Relaxed structures from a DFT study of gaseous Zr(OMe)2; name: dimethoxozirconium

They can include metastable forms and fragments. An ion may have rearranged or come apart. Learned potentials proposed many of the starting structures.

The neutral form of Zr(OMe)2 (2 C, 6 H, 2 O and 1 Zr atoms, singlet), relaxed in ωB97X-D3(BJ):
11
pbc="F F F"
Zr -1.28 -0.307 0.835
C 0.284 -2.61 -0.884
O -0.533 -1.796 -0.087
H 1.278 -2.703 -0.436
H -0.157 -3.607 -0.969
H 0.385 -2.184 -1.887
C 0.033 2.686 0.677
O -0.689 1.503 0.886
H -0.496 3.528 1.131
H 0.147 2.88 -0.395
H 1.027 2.609 1.13

The cation of Zr(OMe)2 (2 C, 6 H, 2 O and 1 Zr atoms, charge +1, doublet), relaxed in ωB97X-D3(BJ):
11
pbc="F F F"
Zr -1.392 -0.411 1.186
C 0.315 -2.314 -0.817
O -0.534 -1.646 0.116
H 0.991 -2.968 -0.266
H -0.306 -2.902 -1.493
H 0.884 -1.573 -1.379
C 0.048 2.422 0.508
O -0.697 1.278 0.926
H -0.522 3.317 0.756
H 0.209 2.368 -0.569
H 1.003 2.429 1.032

The anion of Zr(OMe)2 (2 C, 6 H, 2 O and 1 Zr atoms, charge -1, doublet), relaxed in ωB97X-D3(BJ):
11
pbc="F F F"
Zr 0.048 -0.013 0.053
C 0.143 -3.214 -0.957
O 0.12 -1.903 -0.531
H 1.035 -3.743 -0.587
H -0.741 -3.767 -0.602
H 0.152 -3.278 -2.056
C -0.154 3.217 0.945
O -0.058 1.888 0.591
H -1.084 3.42 1.498
H -0.147 3.871 0.059
H 0.686 3.522 1.588
